Relaxed structures: amorphous SiO2/HfO2 with an oxide layer of 50% Ac and 50% Nb

Each slab has the added oxide between SiO2 below and HfO2 above. Learned potentials melted, quenched and relaxed it. DFT then relaxed only its middle, for up to 12 steps.

A slab (Ac4Hf24Nb4O112Si24), relaxed in r2SCAN:
168
Lattice="10.5 0 0 0 10.5 0 0 0 30" pbc="T T F"
O 6.88 1.986 5.365
O 9.453 3.037 5.355
O 0.9 5.006 5.458
O 8.8 5.603 5.579
O 7.811 8.13 5.6
O 8.746 0.333 5.738
O 3.539 5.602 5.756
Si 8.409 1.913 5.941
O 6.226 5.941 5.858
O 4.389 0.881 6.017
Si 9.922 4.499 5.975
O 1.839 7.519 5.969
O 4.967 3.49 6.064
Si 2.026 5.938 6.222
Si 7.684 6.596 6.201
Si 5.539 1.998 6.288
O 10.185 8.838 6.287
Si 8.664 9.329 6.348
O 2.057 10.131 6.269
Si 4.941 5.082 6.375
Si 1.22 8.806 6.712
Si 3.386 0.126 7.059
O 8.416 2.32 7.512
O 10.035 4.465 7.604
O 3.985 9.291 7.745
O 5.978 1.661 7.834
O 1.813 5.718 7.823
O 7.998 6.759 7.816
O 8.048 9.364 7.868
O 4.933 5.23 7.978
O 3.024 1.074 8.302
O 1.264 8.725 8.333
O 1.68 3.224 8.401
Si 0.859 4.606 8.518
O 5.887 7.891 8.527
Si 7.259 2.281 8.627
Si 7.469 8.053 8.668
Si 4.512 8.521 9.046
Si 2.746 2.334 9.211
O 6.683 3.683 9.258
Si 5.17 4.324 9.299
O 4.124 3.116 9.415
O 10.1 10.154 9.685
O 7.95 1.378 9.804
O 3.58 7.458 9.771
Si 0.69 8.956 9.822
O 0.355 4.931 10.006
O 4.872 9.747 10.085
O 7.816 8.12 10.236
O 0.169 7.508 10.352
Si 9.187 0.67 10.592
O 2.179 1.821 10.608
O 4.801 5.263 10.559
Si 3.793 6.456 11.035
O 1.735 9.367 10.999
Si 0.647 6.12 11.054
O 10.135 1.772 11.29
O 2.243 5.982 11.373
Si 5.102 10.153 11.612
Si 7.763 8.787 11.711
O 8.564 10.176 11.72
O 5.61 1.133 11.942
Si 1.152 2.047 11.851
O 6.24 9.112 12.219
O 10.307 5.987 12.429
O 4.35 6.934 12.421
Si 2.129 9.757 12.516
O 3.78 9.825 12.507
O 1.417 3.399 12.589
O 1.558 0.768 12.844
O 8.308 7.739 12.788
O 5.521 3.635 13.354
Si 9.225 6.594 13.472
Nb 5.98 1.913 13.724
Ac 3.241 4.542 13.709
O 1.763 8.936 13.834
O 7.763 1.334 14.071
O 8.236 5.466 14.059
Ac 4.874 8.159 14.45
O 4.698 1.053 14.659
O 9.99 7.318 14.708
O 2.806 6.727 14.814
O 5.354 5.768 15.015
Nb 6.906 4.888 15.332
Ac 2.229 0.592 15.499
O 2.339 3.258 15.476
O 9.669 0.262 15.649
O 6.767 3.044 15.609
Nb 1.242 7.312 15.555
Nb 8.6 1.726 15.801
O 9.729 3.183 15.943
O 3.699 9.152 16.334
O 0.967 5.775 16.499
O 6.346 8.597 16.566
O 1.053 8.777 16.742
Hf 1.082 3.68 16.936
O 7.301 5.574 16.976
Ac 8.685 9.005 17.128
O 1.149 1.629 17.199
O 7.65 1.016 17.323
Hf 4.867 8.815 17.849
O 10.174 7.439 18.535
O 5.191 0.178 18.622
O 2.412 3.393 18.566
O 10.389 3.355 18.715
O 5.172 3.563 18.664
O 5.354 6.931 18.657
O 10.289 10.433 18.748
Hf 6.484 1.892 18.88
O 7.685 3.523 18.859
Hf 6.442 5.181 18.867
O 2.986 7.934 18.897
Hf 1.187 8.802 18.852
Hf 1.255 1.748 19.216
O 2.396 10.451 19.169
O 8.17 8.809 19.791
O 7.982 5.664 20.027
O 7.862 1.411 20.201
Hf 3.705 3.692 20.175
Hf 9.229 3.699 20.211
Hf 4.063 6.919 20.31
Hf 9.339 7.072 20.295
Hf 4.018 0.274 20.362
O 2.803 5.427 20.377
Hf 9.134 10.454 20.378
O 2.733 1.938 20.648
O 5.295 1.847 20.689
O 5.348 5.268 20.711
O 4.829 8.89 20.734
O 10.404 1.819 20.788
O 10.372 5.326 20.793
O 0.228 8.767 20.773
O 4.085 0.086 22.428
O 9.334 0.083 22.424
O 4.083 3.583 22.428
O 9.332 3.579 22.42
O 4.083 7.084 22.427
O 9.331 7.082 22.42
O 1.364 0.082 22.619
O 6.614 0.088 22.622
O 1.363 3.585 22.615
O 6.612 3.586 22.622
O 1.363 7.083 22.62
O 6.612 7.087 22.627
Hf 0.249 1.833 22.901
Hf 5.498 1.836 22.911
Hf 0.25 5.332 22.902
Hf 5.5 5.336 22.912
Hf 0.25 8.833 22.904
Hf 5.501 8.837 22.91
Hf 2.836 0.083 24.011
Hf 8.088 0.085 24.011
Hf 2.834 3.583 24.011
Hf 8.088 3.583 24.009
Hf 2.837 7.082 24.012
Hf 8.09 7.083 24.012
O 1.691 1.836 24.427
O 4.134 1.833 24.388
O 6.943 1.837 24.436
O 9.386 1.834 24.38
O 1.691 5.333 24.433
O 4.135 5.335 24.387
O 6.945 5.334 24.438
O 9.386 5.331 24.377
O 1.692 8.834 24.433
O 4.134 8.833 24.384
O 6.944 8.839 24.437
O 9.386 8.829 24.38

A slab (Ac4Hf24Nb4O112Si24), relaxed in r2SCAN:
168
Lattice="10.5 0 0 0 10.5 0 0 0 30" pbc="T T F"
O 8.882 0.385 5.041
O 0.942 1.291 5.134
O 3.593 0.827 5.268
O 0.524 9.231 5.263
O 6.196 0.616 5.353
O 0.556 6.672 5.495
Si 10.387 0.167 5.621
O 7.774 2.646 5.834
O 2.601 3.229 5.776
Si 7.65 1.052 5.887
Si 2.325 1.642 5.877
O 9.667 4.363 5.992
O 2.803 8.039 6
Si 1.197 8.036 6.116
O 5.389 7.23 6.183
Si 4.857 0.524 6.252
O 7.023 5.058 6.257
Si 8.195 3.984 6.613
O 4.294 5.002 6.588
Si 0.125 5.529 6.562
Si 5.708 5.776 6.845
Si 4.173 8.086 6.861
Si 2.924 4.26 6.991
O 4.696 9.592 6.953
O 10.269 0.291 7.231
O 1.544 5.079 7.222
O 7.701 0.554 7.439
O 2.305 1.253 7.48
O 4.858 1.587 7.51
O 9.619 6.216 7.655
O 0.794 8.129 7.713
O 8.791 8.791 8.136
Si 8.999 10.402 8.141
O 8.339 3.732 8.21
Si 3.509 1.893 8.387
O 3.242 3.494 8.396
O 5.988 5.991 8.432
O 3.883 7.493 8.354
Si 9.894 7.629 8.392
O 9.133 1.085 9.332
Si 8.482 2.637 9.449
Si 4.952 6.811 9.36
O 3.388 1.066 9.749
O 10.297 7.677 9.99
O 5.888 7.929 10.033
O 7.055 2.471 10.201
O 4.125 5.963 10.445
O 9.387 3.505 10.508
O 1.606 9.726 10.655
O 6.61 10.366 10.753
Si 2.969 0.102 10.977
Si 0.819 8.341 11.139
Si 5.72 9.083 11.123
O 4.169 9.533 11.294
O 2.036 7.288 11.437
O 4.849 2.031 11.694
Nb 6.598 1.486 11.817
Si 3.193 6.207 11.753
Si 9.054 3.41 12.096
O 2.552 4.79 12.247
O 2.603 1.015 12.275
O 8.497 1.897 12.382
O 10.387 8.784 12.387
O 6.356 8.401 12.486
O 10.498 3.248 12.827
O 8.148 4.539 12.788
O 0.152 5.893 12.961
O 4.196 6.648 12.956
Ac 0.406 0.787 13.32
Ac 8.605 7.009 13.316
O 6.629 0.258 13.399
Hf 3.874 2.487 13.433
O 6.171 2.751 13.555
Nb 1.175 4.56 13.623
Si 6.24 9.296 13.885
O 2.011 2.792 14.182
O 4.189 4.37 14.324
Si 4.747 5.934 14.317
O 6.402 5.752 14.36
O 4.713 9.143 14.369
O 2.072 9.86 14.62
Nb 7.042 3.873 14.709
O 4.116 1.132 14.815
O 7.267 8.584 14.896
Si 3.647 10.115 15.079
O 8.676 3.333 15.276
O 0.998 5.066 15.459
O 4.218 6.561 15.668
O 8.93 6.575 15.78
O 0.374 0.916 15.943
O 6.075 3.374 16.282
O 10.061 8.874 16.414
Nb 1.139 9.778 16.437
O 1.82 7.714 16.538
O 3.478 9.759 16.645
Ac 3.15 4.648 16.685
Hf 7.528 7.785 16.835
Hf 0.074 6.788 17.015
Ac 10.255 2.946 17.235
O 6.884 9.517 17.627
O 6.195 6.601 17.67
O 2.361 2.59 17.873
O 8.147 1.4 18.112
Hf 6.619 2.704 18.089
O 0.854 5.189 18.1
Hf 3.148 8.263 18.069
O 8.049 4.138 18.279
O 8.848 7.349 18.294
O 1.688 9.856 18.31
O 3.458 6.293 18.588
O 5.297 1.095 18.669
O 5.028 3.923 18.801
Si 5.932 10.035 18.829
O 0.75 7.624 18.887
O 4.811 8.886 18.961
Hf 5.385 5.857 19.245
Hf 3.452 2.411 19.421
O 9.801 2.58 19.91
Hf 8.566 0.96 20.021
Hf 1.539 6.08 20.003
O 9.77 9.814 20.027
O 2.702 4.222 20.243
Hf 8.64 4.211 20.162
Hf 9.287 7.649 20.242
O 6.854 10.066 20.228
O 2.672 0.796 20.338
O 2.769 8.004 20.255
Hf 1.29 9.473 20.307
O 7.139 2.626 20.373
O 10.008 5.668 20.356
O 7.103 5.937 20.418
O 4.678 6.154 21.333
O 0.447 7.843 21.277
O 4.618 2.569 21.421
O 4.606 9.595 21.707
O 8.052 7.922 21.966
O 8.067 0.855 22.072
O 8.013 4.311 22.121
O 2.235 6.037 22.131
Hf 3.611 0.848 22.22
Hf 3.537 4.285 22.163
Hf 3.64 7.881 22.166
O 2.166 9.649 22.213
O 2.29 2.612 22.3
Hf 6.532 2.61 22.445
Hf 6.532 6.114 22.444
Hf 6.532 9.611 22.448
O 5.642 0.861 23.07
O 10.117 2.602 23.101
O 5.644 4.362 23.063
O 10.117 6.107 23.104
O 5.642 7.861 23.071
O 10.116 9.605 23.113
Hf 9.054 0.859 23.817
Hf 9.056 4.36 23.805
Hf 9.054 7.86 23.813
O 2.695 0.857 23.99
Hf 1.368 2.607 24.038
O 2.697 4.361 23.989
Hf 1.369 6.108 24.04
O 2.699 7.86 24.001
Hf 1.369 9.605 24.043
O 7.84 2.609 24.164
O 7.838 6.104 24.16
O 7.838 9.605 24.17
O 0.329 0.86 24.886
O 0.329 4.355 24.877
O 0.328 7.854 24.885

A slab (Ac4Hf24Nb4O112Si24), relaxed in r2SCAN:
168
Lattice="10.5 0 0 0 10.5 0 0 0 30" pbc="T T F"
O 8.595 2.858 5.311
O 0.786 3.398 5.487
O 10.207 0.818 5.576
O 5.875 2.416 5.633
O 2.65 5.409 5.65
O 3.262 2.797 5.786
Si 10.053 2.413 5.914
O 3.583 8.041 5.859
O 1.741 9.798 5.852
O 4.184 0.282 6.072
Si 7.246 3.088 6.213
Si 2.167 3.931 6.191
Si 4.482 1.883 6.317
O 9.866 8.601 6.27
O 5.073 6.066 6.424
Si 3.209 9.513 6.447
Si 0.245 10.005 6.386
O 7.181 4.684 6.495
Si 3.532 6.531 6.463
O 7.477 7.368 6.461
Si 6.567 6.095 6.998
Si 8.673 8.107 7.294
O 10.048 2.59 7.524
O 7.49 2.323 7.622
O 2.063 4.099 7.825
O 4.572 2.184 7.906
O 2.935 6.519 7.984
O 3.147 9.309 8.049
O 0.291 10.341 7.976
O 8.343 9.506 8.088
Si 8.811 2.454 8.544
O 6.499 6.269 8.619
O 8.938 7.068 8.563
Si 2.335 5.307 8.896
Si 9.527 10.202 8.986
Si 4.702 1.65 9.428
O 4.609 0.042 9.521
O 9.009 1.155 9.46
O 8.664 3.757 9.477
Si 7.642 6.89 9.592
Si 3.237 9.663 9.62
O 0.902 5.329 9.668
O 3.364 5.386 10.143
O 2.103 0.223 10.203
O 6.077 1.907 10.27
O 3.545 2.333 10.345
O 10.016 9.403 10.308
O 7.197 8.249 10.363
O 3.246 8.323 10.498
O 1.032 2.782 10.742
O 7.856 5.84 10.831
Si 8.52 4.366 10.935
Si 2.23 1.643 11.008
Si 0.922 4.402 11.004
Nb 2.731 6.694 11.525
O 9.943 4.615 11.645
O 7.464 0.136 11.681
Si 6.124 1.102 11.691
O 0.846 7.429 11.662
Si 10.498 8.796 11.785
Si 7.477 9.015 11.78
O 4.957 0.052 12.087
O 7.878 3.444 12.058
O 1.844 4.877 12.211
O 8.912 8.451 12.35
O 2.182 1.47 12.611
O 3.841 6.737 12.818
O 0.777 9.742 12.797
O 5.925 2.171 12.891
O 6.336 8.537 12.894
Si 5.146 9.649 13.448
Si 7.098 3.103 13.468
Ac 0.223 2.991 13.737
O 3.63 9.289 13.817
Ac 7.936 6.432 13.918
Nb 2.125 0.065 14.182
O 6.691 4.424 14.21
O 8.07 2.112 14.343
O 5.927 10.398 14.653
O 0.488 0.919 14.819
O 9.935 5.138 14.781
O 3.125 1.299 15.056
O 9.278 7.964 15.272
O 1.379 3.756 15.69
Hf 7.165 0.942 15.79
O 1.85 9.411 15.959
O 1.682 6.82 16.111
O 6.944 6.89 16.149
Nb 0.53 5.37 16.329
O 4.048 7.889 16.547
O 8.082 9.908 16.575
Si 2.461 8.135 16.73
Ac 3.394 2.942 16.909
Nb 8.585 7.807 16.922
Ac 10.431 0.3 17.049
O 5.923 2.083 16.993
O 8.618 2.119 17.075
O 9.492 6.105 17.247
Hf 5.438 6.976 17.538
O 1.97 1.317 18.023
O 1.575 4.734 18.02
O 4.697 5.196 18.069
O 9.872 8.573 18.247
Hf 7.32 2.769 18.327
O 7.074 8.009 18.358
O 2.204 8.23 18.383
O 7.01 4.685 18.99
O 6.939 1.106 19.404
O 4.804 7.917 19.37
O 10.287 1.006 19.494
O 3.783 2.597 19.538
O 9.973 4.991 19.651
Hf 1.826 1.195 19.925
Hf 1.373 4.885 19.937
Hf 4.916 4.751 20.066
Hf 3.008 8.162 20.173
Hf 10.093 8.292 20.203
O 3.445 10.365 20.182
Hf 5.069 1.184 20.344
O 8.434 2.957 20.32
O 3.265 5.884 20.32
Hf 6.799 8.206 20.276
Hf 8.284 4.98 20.522
O 8.542 7.016 20.534
O 8.479 9.553 20.53
Hf 8.759 1.049 20.65
O 1.026 6.862 20.746
O 1.302 3.003 20.814
O 1.046 9.709 20.818
O 5.851 3.054 20.918
O 6.164 6.238 20.873
O 5.964 9.92 20.965
O 4.73 1.216 22.476
O 9.981 1.222 22.47
O 4.727 4.72 22.473
O 9.975 4.721 22.471
O 4.729 8.22 22.476
O 9.978 8.213 22.473
O 2.006 1.215 22.672
O 7.258 1.216 22.663
O 2.004 4.716 22.676
O 7.254 4.716 22.664
O 2.006 8.21 22.674
O 7.256 8.217 22.664
Hf 0.892 2.965 22.957
Hf 6.14 2.965 22.954
Hf 0.89 6.463 22.963
Hf 6.14 6.466 22.953
Hf 0.893 9.963 22.957
Hf 6.139 9.966 22.958
Hf 3.477 1.213 24.061
Hf 8.727 1.216 24.053
Hf 3.478 4.714 24.062
Hf 8.724 4.715 24.055
Hf 3.478 8.212 24.063
Hf 8.725 8.215 24.055
O 4.771 2.965 24.427
O 10.018 2.968 24.426
O 4.774 6.466 24.43
O 10.019 6.465 24.435
O 4.771 9.968 24.433
O 10.019 9.969 24.424
O 2.329 2.964 24.488
O 7.577 2.966 24.481
O 2.331 6.463 24.494
O 7.578 6.466 24.479
O 2.329 9.962 24.486
O 7.579 9.966 24.481

A slab (Ac4Hf24Nb4O112Si24), relaxed in r2SCAN:
168
Lattice="10.5 0 0 0 10.5 0 0 0 30" pbc="T T F"
O 8.186 3.61 5.334
O 2.804 2.815 5.353
O 5.684 2.677 5.5
O 4.209 0.537 5.563
O 9.304 6.249 5.59
O 7.726 0.898 5.718
O 0.268 4.088 5.673
O 0.856 7.983 5.775
Si 4.201 2.12 5.926
Si 7.235 2.443 6.008
Si 9.264 4.665 6.007
O 8.827 8.846 6.017
O 6.186 9.282 5.996
O 3.549 8.567 6.083
Si 1.425 3.113 6.244
Si 9.853 7.605 6.327
Si 4.667 9.713 6.384
Si 7.643 9.903 6.409
O 0.707 1.694 6.638
Si 2.077 8.446 6.759
O 1.689 9.894 7.363
O 4.124 2.274 7.531
O 7.365 2.613 7.631
O 1.978 3.761 7.629
O 8.797 4.752 7.562
Si 0.971 0.713 7.921
O 2.145 7.383 7.991
O 10.065 7.369 7.953
O 4.688 10.034 7.973
O 7.71 10.076 8.02
Si 2.926 2.761 8.498
Si 7.881 3.848 8.548
O 10.11 0.345 8.684
O 1.993 1.491 8.928
Si 0.854 7.152 8.956
O 6.692 4.681 9.185
Si 8.685 10.183 9.299
Si 4.656 10.318 9.589
O 8.95 3.404 9.703
O 3.484 3.441 9.825
O 0.889 5.884 9.921
O 0.915 8.463 9.91
O 4.998 1.352 10.072
O 3.166 9.941 10.107
O 8.293 8.761 10.168
O 5.699 9.26 10.278
O 8.187 0.765 10.371
O 6.431 6.703 10.678
Si 6.552 5.076 10.756
Si 6.852 8.278 10.839
Si 4.478 2.71 10.93
Si 1.884 9.322 10.867
Si 9.167 3.785 11.26
O 5.44 4.029 11.298
O 7.934 4.778 11.607
Si 0.767 5.839 11.564
O 0.897 10.313 11.648
O 0.125 4.34 11.734
Si 8.139 1.194 11.919
O 2.585 8.384 11.994
O 9.273 2.387 12.079
O 3.622 2.243 12.186
O 10.421 6.983 12.239
O 2.276 5.766 12.263
O 6.716 1.739 12.385
O 6.856 8.411 12.507
Ac 1.423 1.746 12.832
Si 2.983 7.111 12.846
O 4.588 7.041 12.946
O 8.597 0.127 13.046
Si 5.743 7.973 13.629
Ac 10.027 8.786 13.744
O 2.424 7.42 14.376
O 5.196 9.258 14.446
Ac 6.668 0.929 14.55
O 1.377 10.164 14.524
O 6.446 6.894 14.694
O 0.693 2.568 15.078
O 3.411 1.803 15.2
O 0.141 6.276 15.277
O 8.173 2.588 15.696
O 8.303 9.413 15.694
Nb 1.78 6.348 15.858
Ac 3.023 9.761 15.949
Nb 2.143 2.759 16.122
O 2.639 4.626 16.118
O 4.094 6.91 16.325
Nb 5.802 6.494 16.417
O 6.633 0.349 17.137
Nb 9.33 2.586 17.066
O 6.232 4.795 17.057
Si 7.555 9.476 17.064
O 1.612 7.676 17.192
O 6.576 8.099 17.241
O 9.799 0.912 17.266
O 0.342 3.955 17.27
O 2.084 1.402 17.496
O 7.91 2.789 18.598
O 8.02 9.409 18.673
O 2.611 9.569 18.834
O 5.347 2.604 19.005
O 7.684 6.178 19.025
O 5.21 6.308 18.958
O 10.381 6.263 19.024
Hf 6.485 0.934 19.108
Hf 0.947 4.446 19.12
Hf 6.486 4.461 19.076
O 0.131 9.578 19.113
Hf 1.234 0.781 19.21
O 10.492 2.528 19.228
O 5.401 9.666 19.165
O 2.377 5.944 19.334
Hf 1.333 7.845 19.254
Hf 6.558 7.893 19.396
O 2.534 3.328 19.549
O 7.954 0.865 20.478
Hf 9.067 6.169 20.532
Hf 3.93 6.276 20.526
Hf 9.21 9.622 20.521
Hf 3.856 9.672 20.478
O 2.724 0.904 20.599
Hf 4.001 2.563 20.55
Hf 9.048 2.623 20.563
O 7.865 4.317 20.668
O 2.737 7.958 20.766
O 7.96 7.974 20.832
O 5.011 4.443 20.882
O 10.44 0.821 21.042
O 5.256 0.9 20.974
O 10.436 4.437 20.965
O 5.231 7.881 21.011
O 10.484 7.878 21.002
O 4.037 2.64 22.656
O 9.288 2.648 22.659
O 4.042 6.146 22.655
O 9.29 6.144 22.66
O 9.292 9.645 22.66
O 4.04 9.651 22.659
O 1.318 6.144 22.849
O 1.316 2.646 22.855
O 6.566 2.643 22.853
O 6.568 6.146 22.856
O 1.318 9.645 22.857
O 6.57 9.646 22.85
Hf 0.204 0.894 23.143
Hf 5.451 0.894 23.143
Hf 0.202 4.395 23.143
Hf 5.455 4.394 23.139
Hf 0.204 7.894 23.144
Hf 5.456 7.896 23.141
Hf 2.789 2.643 24.242
Hf 8.037 2.644 24.243
Hf 2.79 6.143 24.238
Hf 8.04 6.144 24.246
Hf 2.79 9.644 24.245
Hf 8.039 9.645 24.243
O 4.083 0.896 24.619
O 9.331 0.897 24.614
O 4.084 4.394 24.609
O 9.333 4.396 24.618
O 4.084 7.896 24.611
O 9.334 7.894 24.616
O 1.641 0.895 24.671
O 6.89 0.894 24.669
O 1.643 4.397 24.668
O 6.892 4.394 24.668
O 1.643 7.892 24.669
O 6.893 7.898 24.671

A slab (Ac4Hf24Nb4O112Si24), relaxed in r2SCAN:
168
Lattice="10.5 0 0 0 10.5 0 0 0 30" pbc="T T F"
O 7.322 1.73 5.322
O 6.641 9.567 5.402
O 9.236 10.458 5.431
O 0.609 8.67 5.547
O 7.77 4.581 5.64
O 7.495 7.1 5.588
O 1.306 0.767 5.79
Si 7.697 0.242 5.874
O 10.034 6.24 5.853
O 2.22 6.694 6.047
O 4.83 7.526 5.989
Si 6.352 8.117 6.134
Si 0.179 10.134 6.085
Si 7.357 3.101 6.228
Si 8.454 5.959 6.23
O 3.028 2.708 6.261
O 4.219 4.967 6.35
Si 0.727 7.261 6.348
Si 3.73 6.478 6.614
O 5.844 3.1 6.846
Si 1.938 1.7 6.962
Si 4.263 3.494 7.017
O 8.655 2.882 7.157
O 7.672 0.173 7.508
O 6.643 8.289 7.717
O 0.143 10.117 7.715
O 0.671 2.4 7.763
O 8.443 6.073 7.863
O 0.541 7.594 7.948
O 2.887 0.908 8.049
O 3.634 6.554 8.212
Si 9.725 2.888 8.344
Si 7.491 9.409 8.517
O 3.903 3.24 8.609
Si 0.024 8.908 8.796
O 8.91 8.752 8.868
O 10.012 4.357 8.979
O 5.14 1.002 9.233
Si 3.723 1.731 9.171
Si 8.894 5.468 9.244
O 9.21 1.87 9.49
Si 3.64 6.75 9.824
O 6.867 9.743 9.933
O 7.71 4.7 10.053
O 9.575 6.573 10.168
O 0.465 9.236 10.335
Si 5.865 0.348 10.519
O 5.133 7.106 10.512
O 3.086 1.842 10.646
O 2.882 5.534 10.588
O 3.016 8.104 10.571
Si 9.487 1.692 11.065
O 0.582 1.708 11.335
O 4.754 9.934 11.298
Si 4.439 8.371 11.385
O 6.484 1.423 11.469
O 9.069 0.206 11.57
Si 7.878 4.256 11.607
Si 2.03 2.169 11.812
O 8.847 2.975 11.833
Si 9.717 6.598 11.767
Si 10.205 9.51 11.798
Si 2.112 5.315 12.011
O 1.923 3.729 12.147
O 0.686 6.07 12.13
O 9.409 8.111 12.216
O 6.464 4.117 12.315
O 8.566 5.588 12.36
O 4.737 8.023 12.95
O 2.6 1.442 13.148
O 0.451 9.93 13.138
O 2.942 5.803 13.309
Ac 5.834 2.101 13.592
Ac 6.118 5.971 13.797
O 6.131 10.228 14.122
Si 2.722 0.951 14.69
O 7.976 1.937 14.67
Nb 4.976 9.024 14.72
O 3.197 9.876 14.718
O 4.688 4.413 14.941
Ac 9.555 0.14 15.001
O 7.806 4.719 15.159
O 3.942 1.792 15.331
Nb 2.864 5.759 15.274
O 6.665 7.847 15.284
O 4.13 7.17 15.376
O 1.408 1.084 15.633
O 1.952 3.989 15.607
O 1.558 6.76 15.957
Nb 7.999 3.237 16.154
O 9.751 2.332 16.448
O 6.244 2.66 16.562
Hf 4.409 3.371 16.63
O 0.077 9.073 16.75
O 4.985 9.277 16.655
Hf 1.11 2.848 16.885
O 8.051 9.613 17.143
O 3.659 5.229 17.234
Hf 6.628 8.212 17.195
Ac 2.541 8.738 17.173
O 2.918 2.381 17.756
O 8.223 4.109 17.922
O 8.264 7.084 17.962
Nb 9.487 8.875 18.22
O 0.457 3.978 18.52
O 5.619 7.084 18.66
O 5.49 0.308 18.873
O 5.033 3.621 18.882
Hf 9.233 5.474 18.877
O 0.072 7.23 18.851
O 10.161 10.424 19.015
Hf 4.085 5.688 19.147
O 2.594 10.423 19.12
O 2.894 7.384 19.21
Hf 3.941 1.498 19.301
O 7.825 8.944 19.834
O 7.635 1.976 20.12
O 7.778 5.409 20.242
Hf 6.567 3.577 20.312
O 2.524 5.143 20.316
Hf 6.716 0.18 20.354
Hf 1.075 0.299 20.4
Hf 1.172 3.609 20.422
Hf 1.34 7.017 20.406
Hf 6.638 7.316 20.416
O 2.45 2.058 20.524
O 10.478 5.404 20.791
O 5.295 5.547 20.837
O 5.223 1.925 20.916
O 10.48 1.976 20.908
O 0.557 8.871 20.926
O 5.489 8.895 20.948
O 1.262 0.174 22.531
O 6.511 0.175 22.52
O 1.261 3.673 22.527
O 6.509 3.678 22.521
O 1.263 7.178 22.526
O 6.511 7.174 22.519
O 3.983 0.178 22.713
O 9.236 0.175 22.721
O 3.98 3.675 22.712
O 9.235 3.677 22.72
O 3.984 7.176 22.72
O 9.233 7.179 22.715
Hf 5.1 1.927 23
Hf 10.352 1.927 23.012
Hf 5.097 5.425 23.002
Hf 10.348 5.429 23.006
Hf 5.1 8.928 23
Hf 10.352 8.926 23.011
Hf 2.518 0.175 24.112
Hf 7.764 0.174 24.107
Hf 2.514 3.674 24.11
Hf 7.761 3.675 24.107
Hf 2.514 7.175 24.111
Hf 7.761 7.175 24.105
O 1.219 1.927 24.488
O 3.663 1.926 24.529
O 6.468 1.928 24.474
O 8.909 1.925 24.533
O 1.216 5.43 24.478
O 3.658 5.422 24.531
O 6.463 5.426 24.477
O 8.906 5.428 24.53
O 1.222 8.925 24.486
O 3.664 8.929 24.53
O 6.468 8.927 24.474
O 8.91 8.924 24.533
